Relaxed structures from a DFT study of the aqueous cleavage of the Si-Si bond of SiF-Si at a corner of a ten-atom cage cut from silicon and capped with H, as on a (111) face (a cluster model of silicon) by water; 3 further explicit waters

They can include metastable forms and fragments. Learned potentials proposed many of the starting structures.

The reactants' complex (1 F, 23 H, 4 O and 10 Si atoms, singlet), relaxed in B3LYP-D4 in a continuum of water:
38
pbc="F F F"
F 2.063 -2.045 -0.205
Si 1.489 -0.483 -0.151
Si 1.251 0.15 2.099
Si 0.466 2.364 2.159
Si -1.608 2.477 1.064
Si -1.364 1.809 -1.174
Si 0.172 3.221 -2.249
Si 2.249 3.11 -1.16
Si 2.004 3.77 1.079
Si 3.046 0.901 -1.236
Si -0.594 -0.411 -1.233
O -1.558 -4.277 -1.654
O 0.302 -4.255 0.381
O -1.579 -3.18 2.062
O -3.489 -3.385 0.098
H 2.561 0.038 2.797
H 0.279 -0.756 2.77
H 0.311 2.779 3.583
H -2.124 3.872 1.117
H -2.589 1.592 1.751
H -2.683 1.877 -1.866
H -0.333 4.621 -2.22
H 0.327 2.812 -3.673
H 3.231 3.999 -1.847
H 3.321 3.707 1.772
H 1.517 5.176 1.134
H 4.363 0.799 -0.55
H 3.212 0.455 -2.647
H -1.556 -1.297 -0.531
H -0.447 -0.878 -2.639
H -1.801 -5.161 -1.965
H -2.321 -3.978 -1.098
H -0.291 -4.299 -0.409
H 0.979 -3.596 0.153
H -1.327 -2.271 2.285
H -0.83 -3.526 1.514
H -3.79 -2.501 -0.161
H -2.862 -3.231 0.849

The products' complex (1 F, 23 H, 4 O and 10 Si atoms, singlet), relaxed in B3LYP-D4 in a continuum of water:
38
pbc="F F F"
F -1.8 -0.701 -3.077
Si -1.513 -0.29 -1.509
Si -0.631 1.893 -1.668
Si 1.679 1.886 -2.137
Si 2.341 -0.208 -2.968
Si 2.075 -1.855 -1.316
Si 3.341 -1.296 0.58
Si 2.691 0.784 1.452
Si 2.921 2.42 -0.216
Si 0.473 0.721 2.207
Si -0.193 -2.086 -0.718
O -3.407 1.355 1.546
O -3.682 -2.317 0.651
O -2.963 -0.214 -0.738
O -3.194 -0.989 2.983
H -0.912 2.657 -0.424
H -1.349 2.558 -2.792
H 1.944 2.93 -3.169
H 1.522 -0.555 -4.163
H 3.768 -0.149 -3.388
H 2.557 -3.164 -1.844
H 3.176 -2.355 1.614
H 4.783 -1.233 0.212
H 3.571 1.131 2.606
H 4.36 2.532 -0.586
H 2.478 3.744 0.304
H 0.263 -0.357 3.208
H 0.076 2.023 2.803
H -0.737 -3.322 -1.346
H -0.324 -2.223 0.756
H -2.723 2.035 1.636
H -3.23 0.931 0.679
H -4.624 -2.545 0.617
H -3.534 -1.931 1.553
H -3.301 -1.042 -0.272
H -0.425 0.455 1.058
H -3.189 -0.09 2.571
H -2.287 -1.132 3.295

An intermediate (1 F, 23 H, 4 O and 10 Si atoms, singlet), relaxed in B3LYP-D4 in a continuum of water:
38
pbc="F F F"
F 0.269 -1.962 1.628
Si -0.353 -0.571 0.685
Si 1.641 0.619 1.105
Si 2.831 1.099 -0.866
Si 1.743 2.875 -1.94
Si -0.455 2.188 -2.374
Si -0.284 0.517 -4.007
Si 0.728 -1.339 -2.998
Si 2.887 -0.783 -2.267
Si -0.628 -1.983 -1.187
Si -1.464 1.355 -0.412
O -1.677 -1.921 4.081
O -3.62 1.04 2.298
O 1.012 -2.244 4.211
O -1.62 -0.545 1.945
H 2.56 -0.094 2.039
H 1.31 1.925 1.749
H 4.229 1.488 -0.514
H 2.441 3.246 -3.204
H 1.764 4.068 -1.048
H -1.234 3.34 -2.923
H 0.511 0.997 -5.173
H -1.63 0.122 -4.513
H 0.82 -2.47 -3.97
H 3.483 -1.936 -1.534
H 3.759 -0.507 -3.444
H -2.044 -1.909 -1.659
H -0.355 -3.418 -0.888
H -1.572 2.557 0.48
H -2.88 1.065 -0.814
H -2.043 -1.374 4.794
H 0.94 -2.181 3.234
H -3.393 1.982 2.358
H -4.302 0.991 1.608
H 1.354 -3.134 4.386
H -0.73 -2.086 4.325
H -2.386 0.119 2.012
H -1.612 -1.136 2.799

An intermediate (1 F, 23 H, 4 O and 10 Si atoms, singlet), relaxed in B3LYP-D4 in a continuum of water:
38
pbc="F F F"
F -1.483 -1.331 3.281
Si -0.791 -1.008 1.828
Si -0.09 -3.092 0.95
Si 1.845 -3.059 -0.387
Si 3.427 -1.558 0.475
Si 2.489 0.592 0.489
Si 1.688 1.215 -1.635
Si 0.458 -0.369 -2.869
Si 1.493 -2.46 -2.628
Si -1.795 -0.536 -2.184
Si 0.896 0.591 2.213
O -2.227 3.404 3.062
O -2.152 2.995 -1.192
O -2.02 -0.348 0.943
O -3.005 2.029 1.028
H -1.23 -3.726 0.231
H 0.215 -3.936 2.142
H 2.405 -4.443 -0.333
H 4.643 -1.592 -0.385
H 3.837 -1.935 1.858
H 3.537 1.58 0.885
H 0.889 2.466 -1.458
H 2.907 1.615 -2.401
H 0.721 0.029 -4.294
H 0.661 -3.514 -3.28
H 2.833 -2.511 -3.284
H -2.28 0.767 -2.819
H -2.281 -1.486 -3.261
H 0.268 1.933 2.372
H 1.594 0.255 3.486
H -1.319 3.169 3.318
H -2.765 3.219 3.85
H -2.646 2.457 0.167
H -1.205 3.212 -1.157
H -2.613 1.088 1.067
H -2.017 -0.524 -0.093
H -2.677 2.561 1.837
H -2.21 2.249 -1.823

A reactant or product on its own (1 F, 17 H, 1 O and 10 Si atoms, singlet), relaxed in B3LYP-D4 in a continuum of water:
29
pbc="F F F"
O -0.775 3.337 1.872
Si -1.434 1.873 1.469
F -2.937 1.804 2.123
Si -1.672 1.795 -0.877
Si 0.392 1.295 -1.9
Si 0.368 -0.888 -2.762
Si 0.163 -2.494 -1.062
Si -1.938 -2.362 -0.027
Si 1.905 -2.213 0.487
Si 1.929 -0.04 1.371
Si 2.156 1.523 -0.367
Si -0.047 0.343 2.599
H -1.035 4.135 1.384
H -2.104 3.161 -1.291
H -2.721 0.828 -1.292
H 0.596 2.25 -3.028
H 1.64 -1.131 -3.499
H -0.756 -1.025 -3.729
H 0.277 -3.852 -1.67
H -2.141 -1.016 0.564
H -2.052 -3.366 1.063
H -3.02 -2.599 -1.018
H 1.763 -3.197 1.596
H 3.201 -2.478 -0.199
H 3.088 0.088 2.302
H 2.171 2.904 0.19
H 3.45 1.293 -1.067
H 0.293 0.964 3.91
H -0.76 -0.934 2.858
